Relaxed structures from a DFT study of tBuOH adsorbed on α-cristobalite SiO2(101) with 4.9 single silanols per nm²

They can include metastable forms and reference structures, such as a clean host or a free molecule. Learned potentials proposed many of the starting structures, and made any amorphous part.

A slab (C4H26O65Si32), relaxed in r2SCAN+rVV10 with the first 40 atoms held:
127
Lattice="12.8567 0 0 -2.0524 12.6918 0 0 0 29" pbc="T T F"
H 7.08 2.814 5
H 3.353 5.987 5
H -0.375 9.16 5
H 8.755 12.333 5
H 1.73 0.184 5.474
H 10.859 3.357 5.474
H 7.132 6.53 5.474
H 3.405 9.703 5.474
O 5.86 1.102 6.332
O 2.133 4.275 6.332
O 11.262 7.448 6.332
O 7.535 10.621 6.332
Si 6.589 2.542 6.355
Si 2.862 5.715 6.355
Si -0.866 8.888 6.355
Si 8.264 12.061 6.355
Si 2.254 0.294 6.843
O 9.267 0.518 6.773
Si 11.383 3.467 6.843
O 5.539 3.691 6.773
Si 7.656 6.64 6.843
O 1.812 6.864 6.773
Si 3.929 9.813 6.843
O 10.941 10.037 6.773
O 0 2.816 6.898
O 9.129 5.989 6.898
O 5.402 9.162 6.898
O 1.675 12.335 6.898
Si 5.232 0.017 7.345
O 2.383 1.84 7.29
Si 1.505 3.19 7.345
O 11.512 5.013 7.29
Si 10.634 6.363 7.345
O 7.785 8.186 7.29
Si 6.907 9.536 7.345
O 4.058 11.358 7.29
O 7.806 2.577 7.414
O 4.078 5.75 7.414
O 0.351 8.923 7.414
O 9.48 12.096 7.414
Si 9.103 1.718 7.85
Si 1.654 8.067 7.848
O 10.408 2.67 7.867
Si 5.374 4.891 7.852
O 6.68 5.843 7.865
O 2.953 9.025 7.861
Si 10.78 11.237 7.852
O -0.776 12.195 7.864
O 5.274 0.665 8.819
O 1.488 3.825 8.834
O 10.673 6.973 8.839
O 6.943 10.177 8.824
O 8.892 1.129 9.34
O 5.142 4.324 9.345
O 1.487 7.496 9.345
O 10.592 10.655 9.348
O 5.534 8.469 10.227
O 1.735 11.696 10.197
Si 4.592 0.407 10.252
O 0.065 2.184 10.302
Si 0.857 3.604 10.303
O 9.198 5.325 10.261
Si 10.017 6.723 10.29
Si 6.288 9.901 10.267
O 3.582 1.615 10.591
O 9.005 7.947 10.604
O 5.249 11.089 10.611
O -0.139 4.806 10.702
Si 9.37 1.321 10.873
Si 5.659 4.495 10.871
Si 1.975 7.732 10.871
Si 11.079 10.856 10.88
O 7.128 3.852 11.02
O 10.842 0.694 11.094
O 3.44 7.106 11.124
O -0.301 10.256 11.117
O 2.111 9.304 11.227
O 9.503 2.88 11.267
O 5.799 6.052 11.282
Si 1.242 10.656 11.344
O -1.67 12.427 11.252
O 5.745 0.39 11.388
Si 12.377 1.09 11.362
O 2.047 3.594 11.396
Si 8.653 4.258 11.357
O 11.154 6.734 11.438
Si 4.992 7.447 11.372
O 7.449 9.931 11.393
Si 8.771 9.066 11.749
Si 5.012 12.218 11.747
O 8.331 0.532 11.832
Si 3.355 2.721 11.754
O 4.633 3.709 11.845
Si -0.328 5.963 11.84
O 0.906 7.004 11.82
O 10.036 10.072 11.838
O 8.826 4.901 12.834
O 5.222 8.151 12.827
O 1.456 11.361 12.802
O 12.488 1.707 12.878
H 3.293 1.057 13.25
H 0.522 1.927 13.185
O 3.016 1.976 13.161
H 6.126 8.102 13.168
O 8.428 8.342 13.168
H 2.355 11.308 13.157
O 4.677 11.502 13.172
O -0.369 5.399 13.34
H 8.833 7.483 13.329
H 4.999 10.601 13.294
H 9.458 4.394 13.391
H 11.208 2.782 13.666
H 11.812 4.78 13.669
O 10.723 3.479 14.151
H 9.934 0.982 14.72
H 8.544 2.081 14.733
C 9.438 1.779 15.281
C 10.376 2.963 15.472
H 12.152 1.741 15.649
H 8.782 4.413 15.653
H 9.131 1.372 16.246
C 11.657 2.555 16.183
H -0.512 3.4 16.246
C 9.69 4.116 16.182
H 10.358 4.977 16.243
H 11.436 2.209 17.194
H 9.413 3.822 17.194

A slab (C4H26O65Si32), relaxed in r2SCAN+rVV10 with the first 40 atoms held:
127
Lattice="12.8567 0 0 -2.0524 12.6918 0 0 0 29" pbc="T T F"
H 7.08 2.814 5
H 3.353 5.987 5
H -0.375 9.16 5
H 8.755 12.333 5
H 1.73 0.184 5.474
H 10.859 3.357 5.474
H 7.132 6.53 5.474
H 3.405 9.703 5.474
O 5.86 1.102 6.332
O 2.133 4.275 6.332
O 11.262 7.448 6.332
O 7.535 10.621 6.332
Si 6.589 2.542 6.355
Si 2.862 5.715 6.355
Si -0.866 8.888 6.355
Si 8.264 12.061 6.355
Si 2.254 0.294 6.843
O 9.267 0.518 6.773
Si 11.383 3.467 6.843
O 5.539 3.691 6.773
Si 7.656 6.64 6.843
O 1.812 6.864 6.773
Si 3.929 9.813 6.843
O 10.941 10.037 6.773
O 0 2.816 6.898
O 9.129 5.989 6.898
O 5.402 9.162 6.898
O 1.675 12.335 6.898
Si 5.232 0.017 7.345
O 2.383 1.84 7.29
Si 1.505 3.19 7.345
O 11.512 5.013 7.29
Si 10.634 6.363 7.345
O 7.785 8.186 7.29
Si 6.907 9.536 7.345
O 4.058 11.358 7.29
O 7.806 2.577 7.414
O 4.078 5.75 7.414
O 0.351 8.923 7.414
O 9.48 12.096 7.414
Si 1.654 8.067 7.847
Si 9.103 1.718 7.85
O 10.408 2.671 7.867
Si 5.374 4.891 7.852
O 6.68 5.843 7.864
O 2.953 9.025 7.861
Si 10.78 11.237 7.852
O -0.776 12.195 7.864
O 5.273 0.668 8.818
O 1.489 3.825 8.833
O 10.67 6.973 8.838
O 6.943 10.18 8.823
O 8.896 1.132 9.343
O 5.143 4.324 9.346
O 1.489 7.496 9.345
O 10.594 10.654 9.348
O 5.536 8.475 10.229
O 1.731 11.705 10.199
Si 4.591 0.415 10.251
O 0.064 2.195 10.311
Si 0.858 3.614 10.303
O 9.2 5.331 10.274
Si 10.018 6.73 10.293
Si 6.289 9.907 10.266
O 3.583 1.624 10.59
O 9.006 7.954 10.605
O 5.248 11.095 10.609
O -0.135 4.821 10.692
Si 9.372 1.324 10.876
Si 5.661 4.498 10.87
Si 1.979 7.738 10.869
Si 11.081 10.859 10.879
O 7.13 3.855 11.019
O 10.845 0.699 11.1
O 3.443 7.11 11.124
O -0.299 10.259 11.119
O 2.116 9.311 11.218
O -1.666 12.432 11.242
O 9.504 2.883 11.273
O 5.802 6.056 11.279
Si 1.244 10.661 11.344
O 5.745 0.397 11.386
Si 12.38 1.093 11.366
O 2.05 3.608 11.394
Si 8.654 4.26 11.365
O 11.159 6.748 11.435
Si 4.995 7.45 11.372
O 7.451 9.94 11.392
Si 8.772 9.075 11.749
Si 5.011 12.224 11.746
O 8.332 0.534 11.834
Si 3.355 2.73 11.752
O 4.635 3.714 11.847
Si -0.323 5.973 11.835
O 0.91 7.015 11.822
O 10.038 10.08 11.839
O 8.82 4.898 12.846
O 5.227 8.151 12.829
O 1.462 11.359 12.804
O 12.503 1.697 12.887
H 0.541 1.919 13.183
O 3.005 1.985 13.158
H 6.132 8.103 13.168
O 8.425 8.354 13.169
H 2.362 11.308 13.154
O 4.669 11.505 13.168
H 3.298 1.072 13.255
O -0.371 5.399 13.331
H 8.833 7.497 13.337
H 5 10.608 13.294
H 9.432 4.385 13.415
H 11.811 4.755 13.626
H 11.219 2.759 13.69
O 10.748 3.483 14.148
H 10.375 1.048 15.193
H 8.872 1.984 15.27
H -0.272 2.167 15.648
C 10.661 3.158 15.569
C 9.866 1.868 15.705
H 8.943 4.45 15.775
H -0.206 3.917 15.938
H 10.502 5.257 16.036
C 12.073 3.01 16.119
C 9.941 4.335 16.2
H 9.756 1.595 16.756
H 12.043 2.825 17.194
H 9.84 4.181 17.274

A slab (C4H26O65Si32), relaxed in r2SCAN+rVV10 with the first 40 atoms held:
127
Lattice="12.8567 0 0 -2.0524 12.6918 0 0 0 29" pbc="T T F"
H 7.08 2.814 5
H 3.353 5.987 5
H -0.375 9.16 5
H 8.755 12.333 5
H 1.73 0.184 5.474
H 10.859 3.357 5.474
H 7.132 6.53 5.474
H 3.405 9.703 5.474
O 5.86 1.102 6.332
O 2.133 4.275 6.332
O 11.262 7.448 6.332
O 7.535 10.621 6.332
Si 6.589 2.542 6.355
Si 2.862 5.715 6.355
Si -0.866 8.888 6.355
Si 8.264 12.061 6.355
Si 2.254 0.294 6.843
O 9.267 0.518 6.773
Si 11.383 3.467 6.843
O 5.539 3.691 6.773
Si 7.656 6.64 6.843
O 1.812 6.864 6.773
Si 3.929 9.813 6.843
O 10.941 10.037 6.773
O 0 2.816 6.898
O 9.129 5.989 6.898
O 5.402 9.162 6.898
O 1.675 12.335 6.898
Si 5.232 0.017 7.345
O 2.383 1.84 7.29
Si 1.505 3.19 7.345
O 11.512 5.013 7.29
Si 10.634 6.363 7.345
O 7.785 8.186 7.29
Si 6.907 9.536 7.345
O 4.058 11.358 7.29
O 7.806 2.577 7.414
O 4.078 5.75 7.414
O 0.351 8.923 7.414
O 9.48 12.096 7.414
Si 1.654 8.067 7.847
Si 9.103 1.718 7.85
O 10.408 2.671 7.867
Si 5.374 4.891 7.852
O 6.68 5.843 7.864
O 2.953 9.025 7.861
Si 10.78 11.237 7.851
O -0.777 12.195 7.864
O 5.273 0.667 8.818
O 1.488 3.827 8.832
O 10.671 6.973 8.839
O 6.942 10.179 8.823
O 8.897 1.129 9.341
O 5.141 4.324 9.345
O 1.489 7.496 9.345
O 10.594 10.652 9.347
O 5.534 8.475 10.23
O 1.732 11.703 10.198
Si 4.592 0.413 10.251
O 0.063 2.193 10.304
Si 0.857 3.612 10.301
O 9.196 5.333 10.271
Si 10.017 6.73 10.293
Si 6.288 9.907 10.267
O 3.582 1.622 10.589
O 9.007 7.956 10.605
O 5.249 11.095 10.61
O -0.137 4.817 10.695
Si 9.373 1.324 10.874
Si 5.66 4.497 10.87
Si 1.978 7.737 10.869
Si 11.081 10.858 10.878
O 7.128 3.853 11.018
O 10.845 0.699 11.101
O 3.441 7.109 11.125
O -0.299 10.257 11.118
O 2.115 9.309 11.22
O -1.665 12.431 11.238
O 9.504 2.884 11.265
O 5.801 6.055 11.278
Si 1.244 10.659 11.344
O 5.745 0.397 11.386
Si 12.382 1.093 11.361
O 2.047 3.604 11.393
Si 8.652 4.26 11.362
O 11.156 6.744 11.437
Si 4.994 7.449 11.373
O 7.45 9.94 11.392
Si 8.772 9.075 11.749
Si 5.011 12.225 11.746
O 8.332 0.535 11.833
Si 3.354 2.728 11.752
O 4.633 3.713 11.847
Si -0.325 5.971 11.837
O 0.908 7.014 11.821
O 10.038 10.081 11.839
O 8.821 4.894 12.843
O 5.226 8.149 12.829
O 1.46 11.359 12.803
O 12.51 1.699 12.881
H 0.547 1.921 13.176
O 3.005 1.983 13.157
H 6.13 8.1 13.169
O 8.426 8.354 13.169
H 2.36 11.308 13.155
O 4.672 11.507 13.169
H 3.296 1.069 13.253
O -0.369 5.4 13.334
H 8.838 7.5 13.339
H 5.004 10.611 13.297
H 9.442 4.381 13.404
H 11.815 4.763 13.642
H 11.228 2.767 13.656
O 10.746 3.472 14.133
H 10.28 0.977 14.977
H 8.787 1.928 15.036
C 9.753 1.766 15.517
C 10.57 3.049 15.519
H 12.47 2.02 15.64
H 8.857 4.351 15.719
C 11.945 2.839 16.137
H -0.311 3.745 16.05
H 10.408 5.112 16.126
C 9.828 4.19 16.191
H 9.579 1.421 16.538
H 11.852 2.583 17.194
H 9.662 3.962 17.244

A slab (C4H26O65Si32), relaxed in r2SCAN+rVV10 with the first 40 atoms held:
127
Lattice="12.8567 0 0 -2.0524 12.6918 0 0 0 29" pbc="T T F"
H 7.08 2.814 5
H 3.353 5.987 5
H -0.375 9.16 5
H 8.755 12.333 5
H 1.73 0.184 5.474
H 10.859 3.357 5.474
H 7.132 6.53 5.474
H 3.405 9.703 5.474
O 5.86 1.102 6.332
O 2.133 4.275 6.332
O 11.262 7.448 6.332
O 7.535 10.621 6.332
Si 6.589 2.542 6.355
Si 2.862 5.715 6.355
Si -0.866 8.888 6.355
Si 8.264 12.061 6.355
Si 2.254 0.294 6.843
O 9.267 0.518 6.773
Si 11.383 3.467 6.843
O 5.539 3.691 6.773
Si 7.656 6.64 6.843
O 1.812 6.864 6.773
Si 3.929 9.813 6.843
O 10.941 10.037 6.773
O 0 2.816 6.898
O 9.129 5.989 6.898
O 5.402 9.162 6.898
O 1.675 12.335 6.898
Si 5.232 0.017 7.345
O 2.383 1.84 7.29
Si 1.505 3.19 7.345
O 11.512 5.013 7.29
Si 10.634 6.363 7.345
O 7.785 8.186 7.29
Si 6.907 9.536 7.345
O 4.058 11.358 7.29
O 7.806 2.577 7.414
O 4.078 5.75 7.414
O 0.351 8.923 7.414
O 9.48 12.096 7.414
Si 1.643 8.062 7.848
Si 9.107 1.721 7.853
O 10.408 2.676 7.863
Si 5.377 4.892 7.856
O 6.679 5.848 7.863
O 2.954 9.011 7.867
Si 10.784 11.239 7.851
O -0.774 12.196 7.863
O 5.268 0.657 8.824
O 1.544 3.841 8.818
O 10.66 7.014 8.82
O 6.907 10.13 8.849
O 1.364 7.481 9.325
O 8.933 1.158 9.359
O 5.194 4.317 9.355
O 10.619 10.669 9.354
O 0.1 2.155 10.207
O 9.205 5.351 10.226
O 1.835 11.637 10.244
Si 4.622 0.388 10.273
Si 0.878 3.574 10.255
Si 10.007 6.757 10.265
Si 6.289 9.932 10.326
O 5.501 8.527 10.418
O 3.57 1.567 10.612
O -0.156 4.764 10.599
O 8.998 7.965 10.63
O 5.306 11.166 10.66
Si 1.926 7.633 10.834
Si 9.423 1.381 10.888
Si 5.665 4.516 10.894
O 3.387 6.961 10.894
Si -1.725 10.888 10.877
O 10.894 0.763 11.131
O 7.148 3.918 11.126
O -0.257 10.273 11.12
O 2.092 9.189 11.238
O 9.543 2.949 11.261
O 5.762 6.072 11.306
O -1.626 12.451 11.259
O 5.78 0.441 11.4
Si 12.443 1.133 11.361
O 2.036 3.581 11.383
Si 8.687 4.314 11.366
O 11.171 6.762 11.386
Si 4.853 7.41 11.41
O 7.495 9.974 11.413
Si 1.304 10.59 11.37
Si 3.351 2.709 11.743
Si -0.376 5.885 11.748
Si 8.823 9.116 11.75
O 4.63 3.691 11.829
O 0.907 6.865 11.833
O 10.088 10.108 11.835
Si 5.06 12.303 11.794
O 8.379 0.618 11.854
O -0.182 1.835 12.817
O 8.897 5.023 12.824
O 1.545 11.248 12.841
O 4.705 7.927 12.92
H 0.727 1.797 13.148
O 2.985 2.003 13.167
H 9.803 5.002 13.162
O -0.735 5.158 13.162
O 8.593 8.438 13.223
H 2.454 11.205 13.173
O 4.73 11.643 13.233
H -0.404 4.261 13.289
H 8.593 7.473 13.258
H 3.39 1.149 13.351
H 5.316 8.551 13.367
H 5.358 10.995 13.615
H 7.157 9.318 14.028
O 6.266 9.612 14.298
H 5.753 7.238 15.387
H 3.986 9.049 15.436
H 7.447 7.648 15.73
C 6.104 9.345 15.729
H 4.44 10.72 15.826
C 6.409 7.876 15.982
C 4.653 9.671 16.036
H 8.094 10.039 16.207
H 6.85 11.3 16.258
C 7.06 10.254 16.484
H 6.262 7.636 17.036
H 4.445 9.483 17.09
H 6.959 10.105 17.561

A slab (C4H26O65Si32), relaxed in r2SCAN+rVV10 with the first 40 atoms held:
127
Lattice="12.8567 0 0 -2.0524 12.6918 0 0 0 29" pbc="T T F"
H 7.08 2.814 5
H 3.353 5.987 5
H -0.375 9.16 5
H 8.755 12.333 5
H 1.73 0.184 5.474
H 10.859 3.357 5.474
H 7.132 6.53 5.474
H 3.405 9.703 5.474
O 5.86 1.102 6.332
O 2.133 4.275 6.332
O 11.262 7.448 6.332
O 7.535 10.621 6.332
Si 6.589 2.542 6.355
Si 2.862 5.715 6.355
Si -0.866 8.888 6.355
Si 8.264 12.061 6.355
Si 2.254 0.294 6.843
O 9.267 0.518 6.773
Si 11.383 3.467 6.843
O 5.539 3.691 6.773
Si 7.656 6.64 6.843
O 1.812 6.864 6.773
Si 3.929 9.813 6.843
O 10.941 10.037 6.773
O 0 2.816 6.898
O 9.129 5.989 6.898
O 5.402 9.162 6.898
O 1.675 12.335 6.898
Si 5.232 0.017 7.345
O 2.383 1.84 7.29
Si 1.505 3.19 7.345
O 11.512 5.013 7.29
Si 10.634 6.363 7.345
O 7.785 8.186 7.29
Si 6.907 9.536 7.345
O 4.058 11.358 7.29
O 7.806 2.577 7.414
O 4.078 5.75 7.414
O 0.351 8.923 7.414
O 9.48 12.096 7.414
Si 1.649 8.065 7.849
Si 9.105 1.718 7.854
O 10.407 2.674 7.864
Si 5.375 4.892 7.853
O 6.68 5.844 7.866
O 2.954 9.018 7.865
Si 10.782 11.24 7.852
O -0.773 12.195 7.862
O 5.267 0.66 8.822
O 1.541 3.837 8.82
O 10.632 6.986 8.836
O 6.935 10.162 8.829
O 5.154 4.324 9.349
O 1.437 7.494 9.345
O 8.914 1.141 9.352
O 10.61 10.679 9.357
O 0.064 2.168 10.202
O 1.8 11.649 10.225
Si 4.607 0.389 10.262
Si 0.86 3.578 10.252
O 9.19 5.358 10.315
Si 9.988 6.768 10.301
O 5.504 8.495 10.275
Si 6.285 9.915 10.28
O 3.562 1.573 10.601
O -0.154 4.784 10.591
O 5.257 11.121 10.599
O 9 7.995 10.65
Si 9.388 1.352 10.888
Si 5.641 4.499 10.883
Si 1.938 7.677 10.871
Si -1.76 10.902 10.888
O 10.866 0.748 11.124
O 7.109 3.868 11.075
O 3.408 7.044 11.068
O -0.289 10.289 11.134
O 9.495 2.917 11.266
O 5.754 6.052 11.313
O 2.07 9.235 11.281
O -1.645 12.47 11.263
O 5.762 0.419 11.394
Si 12.408 1.143 11.355
O 2.015 3.569 11.386
Si 8.635 4.28 11.396
O 11.171 6.763 11.405
Si 4.944 7.451 11.382
O 7.445 9.955 11.401
Si 1.264 10.631 11.374
Si 3.331 2.699 11.742
Si 5.03 12.242 11.747
O 8.349 0.55 11.837
O 4.601 3.696 11.834
Si -0.37 5.893 11.753
O 0.9 6.895 11.835
Si 8.789 9.133 11.794
O 10.053 10.136 11.845
O -0.237 1.867 12.805
O 5.169 8.179 12.813
O 1.503 11.329 12.83
O 8.708 4.89 12.896
H 0.662 1.823 13.16
O 2.991 1.974 13.163
H -0.517 4.193 13.192
O -0.637 5.151 13.176
H 9.56 5.196 13.224
H 2.416 11.302 13.152
O 4.68 11.506 13.159
H 3.303 1.068 13.275
H 2.911 5.62 13.304
O 8.634 8.494 13.271
H 5.066 10.632 13.299
H 7.784 8.087 13.461
H 4.937 7.668 13.631
H 2.58 8.069 13.91
C 2.765 5.354 14.352
H 1.707 5.127 14.495
H 3.339 4.449 14.568
O 4.594 6.811 15.002
C 2.435 7.775 14.951
H 5.104 5.998 15.093
H 1.366 7.627 15.111
C 3.189 6.495 15.263
H 2.778 8.587 15.594
C 3.054 6.115 16.729
H 3.639 5.219 16.952
H 2.012 5.903 16.971
H 3.404 6.927 17.367
